Relaxed surfaces of Ho2Mn2O7 (Fd-3m)

Miller indices refer to the conventional cell with roughly a = 9.9 Å. A slab's termination, or an adsorbate's site, needn't be the most stable one. Unless it was free, the lattice is the bulk crystal's, which may come from another functional.

A (110) slab with H2O added as an adsorbate (2 H, 12 Ho, 12 Mn and 43 O atoms, net moment 36 μB), relaxed in r2SCAN with the first 16 atoms held:
69
Lattice="6.9722 0 0 0 9.8602 0 0 0 25.7983" pbc="T T F"
Ho 5.227 6.878 6.508
O 3.817 3.724 6.701
O 6.633 3.736 6.694
O 0.22 6.217 6.804
O 3.265 6.209 6.797
Mn 5.229 2.943 7.041
O 5.224 8.549 7.859
O 1.738 1.185 8.058
O 5.223 1.535 8.083
Mn 0.076 5.047 8.108
Mn 3.404 5.044 8.106
O 1.739 4.326 8.249
O 5.226 5.664 8.263
O 1.739 8.315 8.275
Ho 0.083 9.776 8.427
Ho 3.396 9.777 8.428
O 3.154 6.202 9.547
O 6.634 3.646 9.554
O 3.832 3.657 9.623
O 0.319 6.206 9.563
Ho 1.75 2.574 9.714
Mn 1.752 7.409 9.872
Ho 5.183 7.359 9.877
Mn 5.24 2.466 10.03
O 3.807 1.212 10.267
O 6.647 1.201 10.252
O 0.259 8.577 10.283
O 3.211 8.587 10.282
Ho 0.073 4.985 11.472
O 5.208 6.133 11.614
O 1.793 6.557 11.597
O 1.731 0.654 11.675
O 5.326 3.205 11.74
O 1.685 3.581 11.705
Ho 3.483 4.815 11.721
O 5.211 9.1 11.651
Mn 3.468 9.838 11.674
Mn 6.96 9.824 11.668
O 0.243 8.514 13.015
O 3.209 8.553 13.049
O 3.774 1.159 13.116
O 6.649 1.161 13.113
Mn 1.757 7.318 13.363
Ho 5.173 7.303 13.412
Mn 5.192 2.359 13.491
O 0.371 6.026 13.547
Ho 1.683 2.547 13.653
O 3.777 3.598 13.703
O 3.138 6.112 13.688
O 6.56 3.44 14.233
O 5.253 5.66 14.908
Ho 0.008 9.658 14.888
Ho 3.439 9.736 14.935
O 1.717 8.164 15.012
O 5.196 1.41 15.24
O 1.728 4.249 15.171
Mn 3.461 4.885 15.208
Mn 0.124 5.133 15.159
O 1.703 1.083 15.323
O 5.187 8.427 15.464
O 0.446 6.582 16.117
Mn 5.62 2.956 16.312
O 3.958 3.543 16.364
H 1.028 1.787 16.458
O 3.317 6.069 16.528
Ho 5.279 6.598 16.812
O 6.379 4.552 16.88
O 0.358 2.154 17.151
H 0.725 3.015 17.415

A (110) slab with H2O added as an adsorbate (2 H, 12 Ho, 12 Mn and 43 O atoms, net moment 36 μB), relaxed in r2SCAN with the first 16 atoms held:
69
Lattice="6.9722 0 0 0 9.8602 0 0 0 25.7983" pbc="T T F"
Ho 5.227 6.878 6.508
O 3.817 3.724 6.701
O 6.633 3.736 6.694
O 0.22 6.217 6.804
O 3.265 6.209 6.797
Mn 5.229 2.943 7.041
O 5.224 8.549 7.859
O 1.738 1.185 8.058
O 5.223 1.535 8.083
Mn 0.076 5.047 8.108
Mn 3.404 5.044 8.106
O 1.739 4.326 8.249
O 5.226 5.664 8.263
O 1.739 8.315 8.275
Ho 0.083 9.776 8.427
Ho 3.396 9.777 8.428
O 6.621 3.65 9.544
O 3.825 3.653 9.551
O 0.323 6.19 9.588
O 3.155 6.191 9.582
Ho 1.735 2.596 9.681
Mn 1.741 7.407 9.894
Ho 5.221 7.35 9.874
Mn 5.22 2.463 9.963
O 3.808 1.205 10.249
O 6.64 1.206 10.234
O 0.259 8.581 10.282
O 3.216 8.583 10.298
O 5.22 3.233 11.635
O 1.735 3.625 11.622
Ho 0.046 4.949 11.636
Ho 3.448 4.917 11.638
O 5.222 6.169 11.648
Mn 6.97 9.851 11.65
O 1.741 0.687 11.67
O 1.748 6.581 11.666
O 5.224 9.102 11.676
Mn 3.477 9.846 11.688
O 6.648 1.223 13.033
O 0.275 8.578 13.03
O 3.8 1.211 13.101
O 3.214 8.603 13.087
Mn 5.217 2.456 13.338
Ho 5.192 7.378 13.411
Ho 1.754 2.516 13.521
Mn 1.747 7.402 13.453
O 3.813 3.67 13.691
O 6.638 3.679 13.67
O 0.31 6.171 13.74
O 3.155 6.173 13.735
Ho 0.077 9.769 14.863
O 1.709 4.245 15.02
O 5.218 5.611 15.048
O 5.299 1.585 15.07
Mn 0.013 4.86 15.101
O 1.739 8.3 15.094
Ho 3.421 9.853 15.075
O 1.695 1.194 15.217
Mn 3.405 4.947 15.16
O 5.249 8.475 15.445
Mn 5.066 2.588 16.503
O 3.732 3.605 16.492
O 6.435 3.61 16.458
O 3.204 6.136 16.515
O 0.293 6.114 16.561
H 1.253 6.316 16.593
Ho 5.171 6.81 16.759
O 4.108 0.997 17.21
H 3.332 1.329 17.673

A (110) slab with NH3 added as an adsorbate (3 H, 12 Ho, 12 Mn, 1 N and 42 O atoms, net moment 36 μB), relaxed in r2SCAN with the first 16 atoms held:
70
Lattice="6.9722 0 0 0 9.8602 0 0 0 25.7983" pbc="T T F"
Ho 5.227 6.878 6.508
O 3.817 3.724 6.701
O 6.633 3.736 6.694
O 0.22 6.217 6.804
O 3.265 6.209 6.797
Mn 5.229 2.943 7.041
O 5.224 8.549 7.859
O 1.738 1.185 8.058
O 5.223 1.535 8.083
Mn 0.076 5.047 8.108
Mn 3.404 5.044 8.106
O 1.739 4.326 8.249
O 5.226 5.664 8.263
O 1.739 8.315 8.275
Ho 0.083 9.776 8.427
Ho 3.396 9.777 8.428
O 3.154 6.202 9.546
O 6.633 3.645 9.556
O 3.833 3.656 9.627
O 0.318 6.207 9.56
Ho 1.75 2.572 9.717
Mn 1.752 7.409 9.871
Ho 5.181 7.358 9.877
Mn 5.24 2.467 10.034
O 3.807 1.212 10.267
O 6.645 1.201 10.251
O 0.257 8.575 10.281
O 3.21 8.586 10.281
Ho 0.075 4.986 11.467
O 5.207 6.131 11.614
O 1.792 6.554 11.596
O 5.209 9.098 11.65
O 1.73 0.653 11.67
O 5.326 3.207 11.747
O 1.684 3.579 11.708
Ho 3.483 4.81 11.727
Mn 3.467 9.838 11.673
Mn 6.959 9.824 11.665
O 0.241 8.511 13.011
O 3.205 8.549 13.047
O 3.781 1.158 13.113
O 6.643 1.164 13.108
Mn 1.753 7.311 13.364
Ho 5.172 7.304 13.409
Mn 5.191 2.359 13.499
O 0.368 6.018 13.549
Ho 1.68 2.545 13.666
O 3.775 3.597 13.71
O 3.134 6.108 13.69
O 6.557 3.427 14.264
O 5.248 5.662 14.904
Ho 0.009 9.665 14.874
Ho 3.439 9.733 14.928
O 1.707 8.145 15.013
O 1.725 4.252 15.176
Mn 3.456 4.886 15.214
Mn 0.119 5.13 15.166
O 1.705 1.057 15.284
O 5.193 1.409 15.256
O 5.191 8.424 15.47
O 0.447 6.584 16.121
Mn 5.62 2.953 16.34
O 3.953 3.544 16.373
O 3.314 6.069 16.539
H 1.054 1.796 16.717
Ho 5.276 6.602 16.802
O 6.365 4.563 16.883
N 0.355 2.178 17.382
H 0.707 3.083 17.691
H 0.283 1.563 18.184

A (110) slab with NH3 added as an adsorbate (3 H, 12 Ho, 12 Mn, 1 N and 42 O atoms, net moment 36 μB), relaxed in r2SCAN with the first 16 atoms held:
70
Lattice="6.9722 0 0 0 9.8602 0 0 0 25.7983" pbc="T T F"
Ho 5.227 6.878 6.508
O 3.817 3.724 6.701
O 6.633 3.736 6.694
O 0.22 6.217 6.804
O 3.265 6.209 6.797
Mn 5.229 2.943 7.041
O 5.224 8.549 7.859
O 1.738 1.185 8.058
O 5.223 1.535 8.083
Mn 0.076 5.047 8.108
Mn 3.404 5.044 8.106
O 1.739 4.326 8.249
O 5.226 5.664 8.263
O 1.739 8.315 8.275
Ho 0.083 9.776 8.427
Ho 3.396 9.777 8.428
O 3.827 3.657 9.562
O 6.624 3.653 9.557
O 0.321 6.185 9.589
O 3.156 6.187 9.584
Ho 1.74 2.587 9.699
Mn 1.739 7.402 9.886
Ho 5.225 7.352 9.881
Mn 5.224 2.466 9.963
O 3.804 1.215 10.232
O 6.639 1.213 10.233
O 0.26 8.581 10.28
O 3.22 8.58 10.281
O 1.738 0.678 11.644
Ho 0.035 4.923 11.647
Ho 3.442 4.924 11.648
O 1.741 6.567 11.65
O 5.224 9.114 11.649
Mn 3.479 9.855 11.648
Mn 6.968 9.854 11.648
O 5.227 3.239 11.651
O 1.738 3.614 11.658
O 5.224 6.166 11.655
O 0.261 8.58 13.017
O 3.219 8.579 13.016
O 3.801 1.216 13.063
O 6.642 1.212 13.063
Mn 5.224 2.459 13.334
Ho 5.225 7.346 13.439
Mn 1.739 7.406 13.411
Ho 1.739 2.596 13.619
O 0.32 6.185 13.712
O 3.157 6.186 13.717
O 3.833 3.649 13.76
O 6.618 3.643 13.767
Ho 0.082 9.778 14.871
Ho 3.397 9.779 14.87
O 1.74 8.319 15.021
O 1.74 4.334 15.066
O 5.226 5.658 15.058
O 5.222 1.547 15.208
Mn 0.082 5.065 15.2
Mn 3.399 5.063 15.202
O 1.738 1.19 15.253
O 5.224 8.577 15.431
Mn 5.23 3.002 16.176
O 0.236 6.243 16.485
O 3.249 6.234 16.493
O 3.82 3.737 16.631
O 6.631 3.751 16.64
Ho 5.227 6.888 16.828
H 6.022 4.876 18.598
H 4.39 4.915 18.664
N 5.229 5.453 18.878
H 5.275 5.59 19.878

A (110) slab (12 Ho, 12 Mn and 42 O atoms, net moment 36 μB), relaxed in r2SCAN with the first 16 atoms held:
66
Lattice="6.9722 0 0 0 9.8602 0 0 0 25.7983" pbc="T T F"
Ho 5.227 6.878 6.508
O 3.817 3.724 6.701
O 6.633 3.736 6.694
O 0.22 6.217 6.804
O 3.265 6.209 6.797
Mn 5.229 2.943 7.041
O 5.224 8.549 7.859
O 1.738 1.185 8.058
O 5.223 1.535 8.083
Mn 0.076 5.047 8.108
Mn 3.404 5.044 8.106
O 1.739 4.326 8.249
O 5.226 5.664 8.263
O 1.739 8.315 8.275
Ho 0.083 9.776 8.427
Ho 3.396 9.777 8.428
O 3.828 3.657 9.561
O 6.623 3.653 9.557
O 0.321 6.187 9.587
O 3.156 6.188 9.583
Ho 1.739 2.589 9.696
Ho 5.225 7.35 9.877
Mn 1.739 7.403 9.887
Mn 5.224 2.465 9.963
O 3.804 1.215 10.234
O 6.64 1.212 10.234
O 0.26 8.582 10.282
O 3.22 8.581 10.283
O 1.738 0.68 11.65
O 5.227 3.234 11.652
O 1.738 3.612 11.653
Ho 0.035 4.92 11.651
Ho 3.441 4.921 11.651
O 5.225 6.163 11.651
O 1.741 6.567 11.651
O 5.224 9.113 11.652
Mn 3.479 9.856 11.651
Mn 6.968 9.855 11.651
O 0.261 8.582 13.02
O 3.219 8.581 13.019
O 3.803 1.216 13.069
O 6.64 1.213 13.068
Mn 5.224 2.464 13.34
Ho 5.225 7.35 13.424
Mn 1.739 7.402 13.414
Ho 1.739 2.592 13.611
O 3.829 3.657 13.743
O 6.623 3.653 13.748
O 0.321 6.188 13.715
O 3.156 6.188 13.719
Ho 0.084 9.776 14.874
Ho 3.395 9.778 14.873
O 5.226 5.665 15.041
O 1.74 8.316 15.027
O 1.739 4.329 15.056
O 1.738 1.184 15.246
O 5.223 1.536 15.219
Mn 0.076 5.049 15.196
Mn 3.404 5.046 15.198
O 5.224 8.551 15.442
Mn 5.229 2.949 16.254
O 0.219 6.22 16.499
O 3.265 6.212 16.506
O 3.816 3.726 16.601
O 6.633 3.739 16.608
Ho 5.227 6.881 16.795
